Relaxed crystal structures

Co16CP15 (Cm), relaxed in PBEsol:
{"group": "Im", "cell": {"a": 9.965, "b": 6.381, "c": 10.961, "beta": 89.36}, "sites": [["C", "2a", 0.1234, 0, 0.3057], ["Co", "2a", -0.0049, 0, 0.0914], ["Co", "2a", 0.4969, 0, 0.0965], ["Co", "2a", 0.0014, 0, 0.5989], ["Co", "2a", 0.5015, 0, 0.5979], ["Co", "2a", 0.2387, 0, 0.1652], ["Co", "2a", 0.7481, 0, 0.1511], ["Co", "2a", 0.2532, 0, 0.6533], ["Co", "2a", 0.7501, 0, 0.6523], ["Co", "4b", 0.0051, 0.2199, 0.3948], ["Co", "4b", 0.4984, 0.2478, 0.4014], ["Co", "4b", 0.246, 0.2432, 0.3482], ["Co", "4b", 0.7511, 0.2549, 0.3491], ["P", "2a", 0.596, 0, 0.2918], ["P", "2a", 0.0938, 0, 0.7907], ["P", "2a", 0.5924, 0, 0.7927], ["P", "2a", 0.3455, 0, 0.4616], ["P", "2a", 0.8421, 0, 0.4594], ["P", "2a", 0.3503, 0, 0.9572], ["P", "2a", 0.8432, 0, 0.9566], ["P", "4b", 0.403, 0.2484, 0.2097], ["P", "4b", 0.9089, 0.2438, 0.2092], ["P", "4b", 0.1525, 0.2448, 0.0434], ["P", "4b", 0.6544, 0.252, 0.0408]]}
